Relaxed surfaces of Ba6Ti4O15 (P4/nmm)

Miller indices refer to the conventional cell with roughly a = 4.0 Å, c = 44.1 Å. A slab's termination, or an adsorbate's site, needn't be the most stable one. Unless it was free, the lattice is the bulk crystal's, which may come from another functional.

A (001) slab (12 Ba, 30 O and 8 Ti atoms), relaxed in r2SCAN+rVV10 with the first 38 atoms held:
50
Lattice="3.9715 0 0 0 3.9715 0 0 0 57.5224" pbc="T T F"
O 0.993 0.993 12.586
O 2.979 2.979 15.013
Ba 0.993 0.993 15.127
O 2.979 0.993 16.992
O 0.993 2.979 16.992
Ti 2.979 2.979 16.962
Ba 0.993 0.993 19.026
O 2.979 2.979 19.006
O 2.979 0.993 20.997
O 0.993 2.979 20.997
Ti 2.979 2.979 20.993
Ba 0.993 0.993 22.995
O 2.979 2.979 22.995
O 2.979 0.993 24.992
O 0.993 2.979 24.992
Ti 2.979 2.979 24.995
Ba 0.993 0.993 26.97
O 2.979 2.979 26.982
O 2.979 0.993 29.005
O 0.993 2.979 29.005
Ti 2.979 2.979 29.019
Ba 0.993 0.993 30.906
O 2.979 2.979 30.958
O 0.993 0.993 33.677
Ba 2.979 2.979 33.73
Ti 0.993 0.993 35.616
O 2.979 0.993 35.63
O 0.993 2.979 35.63
O 0.993 0.993 37.653
Ba 2.979 2.979 37.666
Ti 0.993 0.993 39.64
O 2.979 0.993 39.643
O 0.993 2.979 39.643
O 0.993 0.993 41.641
Ba 2.979 2.979 41.64
Ti 0.993 0.993 43.642
O 2.979 0.993 43.638
O 0.993 2.979 43.638
O 2.979 2.979 7.841
Ba 0.993 0.993 8.586
O 2.979 2.979 9.332
O 0.993 0.993 11.12
Ba 2.979 2.979 11.931
O 0.993 0.993 45.627
Ba 2.979 2.979 45.609
Ti 0.993 0.993 47.683
O 2.979 0.993 47.665
O 0.993 2.979 47.665
Ba 2.979 2.979 49.545
O 0.993 0.993 49.587

A (101) slab (36 Ba, 90 O and 24 Ti atoms), relaxed in r2SCAN+rVV10 with the first 54 atoms held:
150
Lattice="3.9715 0 0 0 44.3274 0 0 0 27.5833" pbc="T T F"
O 2.979 0.248 11.724
Ba 0.993 22.947 11.772
O 2.979 1.711 11.856
O 2.979 24.84 11.942
Ba 2.979 4.241 12.083
Ba 0.993 26.867 12.125
O 0.993 6.1 12.25
O 2.979 28.837 12.302
Ba 2.979 8.125 12.433
Ba 0.993 30.826 12.481
O 0.993 10.088 12.609
O 2.979 32.816 12.66
Ba 2.979 12.078 12.788
Ba 0.993 34.779 12.837
O 0.993 14.067 12.967
O 2.979 36.804 13.019
Ba 2.979 16.037 13.144
Ba 0.993 38.663 13.186
O 0.993 18.064 13.327
O 0.993 41.193 13.414
Ba 2.979 19.957 13.497
O 0.993 42.656 13.545
O 2.979 22.717 13.745
Ba 0.993 0.904 13.777
Ti 2.979 24.648 13.919
O 0.993 24.662 13.92
O 0.993 3.95 14.051
O 2.979 26.677 14.101
Ti 0.993 5.891 14.225
O 2.979 5.922 14.228
O 0.993 28.659 14.28
Ti 2.979 28.656 14.28
O 0.993 7.927 14.409
O 2.979 30.649 14.459
Ti 0.993 9.906 14.587
O 2.979 9.91 14.587
O 0.993 32.638 14.638
Ti 2.979 32.642 14.638
O 0.993 11.9 14.766
O 2.979 34.621 14.816
Ti 0.993 13.892 14.945
O 2.979 13.889 14.945
O 0.993 36.627 14.997
Ti 2.979 36.657 14.999
O 0.993 15.872 15.123
O 2.979 38.598 15.174
Ti 0.993 17.9 15.306
O 2.979 17.886 15.304
Ba 2.979 41.644 15.448
O 0.993 19.831 15.479
Ba 0.993 22.591 15.728
O 2.979 44.22 15.68
O 2.979 1.355 15.811
O 2.979 24.485 15.898
O 2.979 25.244 8.063
Ba 2.979 4.462 8.189
Ba 0.993 26.953 8.204
O 0.993 6.494 8.292
O 2.979 29.216 8.33
Ba 2.979 8.435 8.521
O 2.979 2.137 8.551
O 0.993 10.477 8.649
Ba 0.993 31.086 8.552
O 2.979 33.198 8.691
Ba 2.979 12.421 8.876
Ba 0.993 35.097 8.931
O 0.993 14.443 9.008
O 2.979 37.179 9.047
Ba 2.979 16.392 9.244
O 0.993 18.446 9.348
Ba 0.993 38.999 9.334
Ba 2.979 20.347 9.544
Ba 0.993 1.24 9.748
O 0.993 41.494 9.741
Ti 2.979 24.719 9.761
O 2.979 22.866 9.913
O 0.993 42.875 9.948
O 0.993 4.374 10.041
O 0.993 24.967 9.998
O 2.979 27.076 10.104
Ti 0.993 6.229 10.161
O 2.979 6.34 10.238
Ti 2.979 28.902 10.166
O 0.993 29.048 10.272
O 0.993 8.348 10.392
O 2.979 31.067 10.442
Ti 0.993 10.245 10.523
O 2.979 10.31 10.573
Ti 2.979 32.937 10.551
O 0.993 33.024 10.624
O 0.993 12.302 10.751
O 2.979 35.024 10.8
Ti 0.993 14.242 10.885
O 2.979 14.271 10.931
Ti 2.979 36.971 10.945
O 0.993 36.972 10.999
O 0.993 16.258 11.097
O 2.979 38.962 11.144
Ti 0.993 18.273 11.238
O 2.979 18.246 11.297
O 0.993 20.207 11.448
Ba 2.979 42.013 11.537
Ba 2.979 3.838 16.081
Ba 0.993 26.556 16.114
O 0.993 5.81 16.251
O 2.979 28.45 16.343
Ba 2.979 7.757 16.456
Ba 0.993 30.482 16.494
O 0.993 9.773 16.632
O 2.979 32.416 16.685
Ba 2.979 11.725 16.817
Ba 0.993 34.427 16.836
O 0.993 13.731 16.986
O 2.979 36.361 17.007
Ba 2.979 15.683 17.165
Ba 0.993 38.315 17.241
O 0.993 17.676 17.298
O 0.993 40.831 17.349
O 0.993 42.305 17.332
Ba 2.979 19.579 17.517
Ti 2.979 24.436 17.764
Ba 0.993 0.74 17.918
O 0.993 24.185 17.93
O 0.993 3.739 17.965
Ti 0.993 5.512 18.092
O 2.979 5.664 18.226
O 2.979 22.378 18.197
O 2.979 26.159 18.159
Ti 2.979 28.407 18.192
O 0.993 28.207 18.302
O 0.993 7.729 18.457
Ti 0.993 9.523 18.476
O 2.979 30.165 18.499
Ti 2.979 32.341 18.537
O 2.979 9.668 18.618
O 0.993 32.174 18.651
O 0.993 11.694 18.827
Ti 0.993 13.519 18.832
O 2.979 34.103 18.857
Ti 2.979 36.294 18.878
O 2.979 13.624 18.973
O 0.993 36.124 18.982
O 2.979 38.044 19.086
Ba 2.979 41.798 19.053
O 2.979 44.051 19.053
O 0.993 15.632 19.153
Ti 0.993 17.515 19.15
O 2.979 17.577 19.278
O 0.993 19.548 19.305
Ba 0.993 21.982 19.671

A (001) slab (12 Ba, 30 O and 8 Ti atoms), relaxed in r2SCAN+rVV10 with the first 36 atoms held:
50
Lattice="3.9715 0 0 0 3.9715 0 0 0 57.2295" pbc="T T F"
Ti 0.993 0.993 13.863
O 2.979 0.993 13.865
O 0.993 2.979 13.865
O 0.993 0.993 15.863
Ba 2.979 2.979 15.862
Ti 0.993 0.993 17.865
O 2.979 0.993 17.861
O 0.993 2.979 17.861
Ba 2.979 2.979 19.832
O 0.993 0.993 19.852
Ti 0.993 0.993 21.896
O 2.979 0.993 21.865
O 0.993 2.979 21.865
Ba 2.979 2.979 23.731
O 0.993 0.993 23.845
O 2.979 2.979 26.272
Ba 0.993 0.993 26.903
O 2.979 2.979 27.741
O 0.993 0.993 29.489
Ba 2.979 2.979 30.326
O 0.993 0.993 30.958
O 2.979 2.979 33.384
Ba 0.993 0.993 33.499
Ti 2.979 2.979 35.334
O 2.979 0.993 35.364
O 0.993 2.979 35.364
Ba 0.993 0.993 37.398
O 2.979 2.979 37.377
O 2.979 0.993 39.369
O 0.993 2.979 39.369
Ti 2.979 2.979 39.365
Ba 0.993 0.993 41.367
O 2.979 2.979 41.366
O 2.979 0.993 43.364
O 0.993 2.979 43.364
Ti 2.979 2.979 43.367
O 0.993 0.993 7.919
Ba 2.979 2.979 7.96
Ti 0.993 0.993 9.823
O 2.979 0.993 9.841
O 0.993 2.979 9.841
O 0.993 0.993 11.878
Ba 2.979 2.979 11.895
Ba 0.993 0.993 45.335
O 2.979 2.979 45.352
O 2.979 0.993 47.389
O 0.993 2.979 47.389
Ti 2.979 2.979 47.407
Ba 0.993 0.993 49.27
O 2.979 2.979 49.311

A (102) slab (36 Ba, 90 O and 24 Ti atoms), relaxed in r2SCAN+rVV10 with the first 55 atoms held:
150
Lattice="3.9715 0 0 0 44.858 0 0 0 27.4404" pbc="T T F"
O 2.979 31.988 11.618
O 2.979 43.784 11.723
O 2.979 21.833 11.809
O 0.993 10.968 11.872
O 2.979 0.372 11.983
Ba 0.993 33.928 11.967
Ti 0.993 12.936 12.226
O 2.979 12.934 12.225
Ti 2.979 23.741 12.152
O 0.993 23.755 12.155
O 2.979 35.93 12.327
Ba 2.979 2.873 12.433
O 2.979 25.746 12.513
O 0.993 14.893 12.578
Ba 0.993 37.766 12.658
O 0.993 4.709 12.763
Ti 0.993 16.897 12.938
O 2.979 16.883 12.936
O 0.993 27.705 12.865
Ti 2.979 27.702 12.865
Ba 2.979 6.71 13.123
O 0.993 40.266 13.108
O 2.979 29.671 13.219
O 0.993 18.805 13.282
O 0.993 41.712 13.368
O 0.993 8.65 13.472
O 0.993 31.637 13.573
Ti 2.979 31.641 13.573
Ba 2.979 10.617 13.826
Ba 0.993 21.533 13.772
Ba 0.993 44.257 13.825
O 2.979 33.597 13.925
O 2.979 23.404 14.109
O 0.993 12.582 14.18
O 0.993 35.578 14.282
Ti 2.979 35.608 14.287
O 0.993 2.409 14.367
Ba 2.979 14.528 14.53
Ba 0.993 25.407 14.469
O 2.979 37.526 14.632
Ti 0.993 4.327 14.712
O 2.979 4.357 14.718
O 2.979 27.353 14.819
O 0.993 16.531 14.89
O 0.993 6.339 15.074
Ba 2.979 18.402 15.227
Ba 0.993 29.318 15.173
Ba 2.979 40.537 15.174
Ti 0.993 8.294 15.426
O 2.979 8.299 15.427
O 2.979 31.285 15.527
O 2.979 43.081 15.632
O 2.979 21.13 15.718
O 0.993 10.264 15.78
Ba 0.993 33.225 15.876
O 0.993 12.088 7.877
O 2.979 22.811 7.905
O 0.993 24.669 8.246
Ba 0.993 34.713 8.198
O 2.979 13.871 8.348
Ti 2.979 24.499 8.339
Ti 0.993 13.74 8.425
O 2.979 36.612 8.393
O 2.979 26.64 8.526
Ba 2.979 3.415 8.591
O 0.993 15.781 8.596
O 2.979 1.055 8.738
O 0.993 5.429 8.846
Ba 0.993 38.494 8.819
O 0.993 28.536 8.935
Ti 2.979 28.345 9.024
O 2.979 17.601 9.083
Ba 2.979 7.368 9.235
Ti 0.993 17.61 9.172
O 2.979 30.502 9.257
O 0.993 19.446 9.492
Ba 0.993 22.111 9.472
O 0.993 32.456 9.518
O 0.993 40.82 9.482
O 0.993 9.28 9.556
Ba 2.979 11.294 9.59
Ba 0.993 0.057 9.839
Ti 2.979 32.19 9.799
O 2.979 34.269 9.782
O 0.993 42.205 9.804
O 2.979 24.208 10.189
O 0.993 13.347 10.294
O 0.993 36.23 10.326
Ti 2.979 36.325 10.32
O 0.993 3.18 10.435
Ba 0.993 26.084 10.533
Ba 2.979 15.279 10.604
O 2.979 38.174 10.612
Ti 0.993 5.056 10.668
O 2.979 5.114 10.785
O 2.979 28.102 10.864
O 0.993 17.204 11.025
O 0.993 7.067 11.14
Ba 2.979 19.214 11.261
Ba 0.993 29.96 11.252
Ba 2.979 41.316 11.293
Ti 0.993 9.036 11.352
O 2.979 9.009 11.48
O 2.979 44.533 15.771
Ti 0.993 12.185 16.115
O 0.993 23.065 16.096
Ti 2.979 23.139 16.101
O 2.979 12.257 16.158
O 2.979 35.202 16.209
Ba 2.979 2.051 16.277
O 0.993 14.223 16.538
O 2.979 24.958 16.463
O 0.993 4.057 16.743
Ba 0.993 37.088 16.657
Ti 0.993 16.127 16.822
O 0.993 26.95 16.813
O 2.979 16.149 16.885
Ti 2.979 27.114 16.911
Ba 2.979 5.898 17.029
O 0.993 39.569 16.957
O 0.993 41.029 17.11
O 2.979 28.901 17.157
O 0.993 18.095 17.361
O 0.993 30.911 17.488
O 0.993 8.034 17.588
Ba 0.993 21.031 17.575
Ba 2.979 9.978 17.722
Ti 2.979 31.113 17.75
O 2.979 32.955 17.9
Ba 0.993 43.605 17.864
O 0.993 11.893 18.033
O 2.979 22.625 18.029
Ti 2.979 34.944 18.082
O 0.993 1.754 18.164
O 0.993 34.841 18.182
Ba 0.993 24.832 18.348
Ba 2.979 13.748 18.358
O 2.979 36.71 18.448
Ti 0.993 3.459 18.498
O 2.979 3.677 18.686
O 2.979 26.59 18.723
O 0.993 15.799 18.829
Ba 2.979 40.307 18.773
Ba 2.979 17.452 19.019
O 2.979 42.558 18.972
O 0.993 5.742 19.09
Ba 0.993 28.812 19.125
Ti 0.993 7.425 19.305
O 2.979 30.415 19.38
O 2.979 7.873 19.618

A (101) slab (36 Ba, 90 O and 24 Ti atoms), relaxed in r2SCAN+rVV10 with the first 62 atoms held:
150
Lattice="3.9715 0 0 0 44.3274 0 0 0 28.7898" pbc="T T F"
O 0.993 29.015 12.085
Ti 2.979 29.012 12.084
O 0.993 8.283 12.213
O 2.979 31.004 12.264
Ti 0.993 10.262 12.391
O 2.979 10.266 12.392
O 0.993 32.994 12.442
Ti 2.979 32.998 12.443
O 0.993 12.255 12.571
O 2.979 34.977 12.621
Ti 0.993 14.248 12.75
O 2.979 14.245 12.75
O 0.993 36.982 12.801
Ti 2.979 37.013 12.804
O 0.993 16.227 12.928
O 2.979 38.954 12.979
O 2.979 18.242 13.109
Ti 0.993 18.256 13.11
O 0.993 20.187 13.284
Ba 2.979 42 13.253
O 2.979 0.248 13.484
Ba 0.993 22.947 13.533
O 2.979 1.711 13.616
O 2.979 24.84 13.703
Ba 2.979 4.241 13.844
Ba 0.993 26.867 13.885
O 0.993 6.1 14.011
O 2.979 28.837 14.062
Ba 2.979 8.125 14.193
Ba 0.993 30.826 14.241
O 0.993 10.088 14.37
O 2.979 32.816 14.42
Ba 2.979 12.078 14.549
Ba 0.993 34.779 14.597
O 0.993 14.067 14.727
O 2.979 36.804 14.779
Ba 2.979 16.037 14.905
Ba 0.993 38.663 14.946
O 0.993 18.064 15.087
O 0.993 41.193 15.174
Ba 2.979 19.957 15.257
O 0.993 42.656 15.305
Ba 0.993 0.904 15.537
O 2.979 22.717 15.506
Ti 2.979 24.648 15.679
O 0.993 24.662 15.681
O 0.993 3.95 15.811
O 2.979 26.677 15.862
Ti 0.993 5.891 15.986
O 2.979 5.922 15.989
O 0.993 28.659 16.04
Ti 2.979 28.656 16.04
O 0.993 7.927 16.169
O 2.979 30.649 16.219
Ti 0.993 9.906 16.347
O 2.979 9.91 16.347
O 0.993 32.638 16.398
Ti 2.979 32.642 16.398
O 0.993 11.9 16.526
O 2.979 34.621 16.576
Ti 0.993 13.892 16.706
O 2.979 13.889 16.705
O 0.993 5.077 7.805
Ti 0.993 6.804 8.122
O 2.979 6.923 8.078
O 0.993 8.903 8.179
O 2.979 10.801 8.439
Ti 0.993 10.685 8.527
O 0.993 12.784 8.562
O 2.979 14.697 8.778
Ti 0.993 14.625 8.883
O 0.993 16.668 8.942
O 2.979 18.626 9.147
Ti 0.993 18.599 9.263
O 0.993 20.552 9.441
Ba 2.979 4.604 9.455
Ba 0.993 23.202 9.583
O 2.979 25.177 9.729
Ba 2.979 42.758 9.713
O 2.979 0.679 9.901
O 0.993 6.558 10.026
Ba 0.993 27.224 10.007
O 2.979 2.113 10.054
Ba 2.979 8.549 10.181
O 2.979 29.218 10.167
O 0.993 10.521 10.397
Ba 0.993 31.14 10.376
Ba 2.979 12.494 10.516
O 2.979 33.188 10.526
Ba 0.993 35.043 10.731
O 0.993 14.458 10.753
O 2.979 37.179 10.84
Ba 2.979 16.431 10.867
Ba 0.993 38.825 11.014
O 0.993 41.425 11.015
O 0.993 18.394 11.123
Ba 2.979 20.314 11.23
O 2.979 23.056 11.439
O 0.993 42.852 11.432
Ba 0.993 1.554 11.595
Ti 2.979 24.988 11.614
O 0.993 25.02 11.667
O 0.993 4.314 11.843
O 2.979 27.037 11.848
Ti 0.993 6.209 11.944
O 2.979 6.261 12.005
O 0.993 36.644 16.785
Ti 2.979 36.695 16.846
O 0.993 15.867 16.942
O 2.979 38.59 16.947
O 2.979 17.884 17.123
Ti 0.993 17.916 17.176
Ba 2.979 41.35 17.195
O 2.979 0.052 17.358
O 0.993 19.848 17.351
Ba 0.993 22.591 17.56
O 2.979 24.51 17.667
O 2.979 1.479 17.775
Ba 2.979 4.079 17.776
O 0.993 5.725 17.949
Ba 0.993 26.473 17.923
O 2.979 28.446 18.037
Ba 2.979 7.861 18.058
O 0.993 9.716 18.264
Ba 0.993 30.41 18.274
Ba 2.979 11.764 18.413
O 2.979 32.384 18.392
O 0.993 13.686 18.623
Ba 0.993 34.355 18.609
O 0.993 40.791 18.735
Ba 2.979 15.68 18.783
O 2.979 36.346 18.764
O 0.993 42.225 18.889
Ba 0.993 0.146 19.077
O 0.993 17.727 19.061
Ba 2.979 19.702 19.207
O 2.979 22.352 19.349
Ba 0.993 38.3 19.334
Ti 2.979 24.305 19.527
O 0.993 24.278 19.643
O 2.979 26.236 19.848
Ti 2.979 28.279 19.907
O 0.993 28.207 20.012
O 2.979 30.12 20.227
Ti 2.979 32.219 20.263
O 0.993 32.104 20.351
O 2.979 34.001 20.611
O 0.993 35.982 20.712
Ti 2.979 36.1 20.668
O 2.979 37.827 20.985
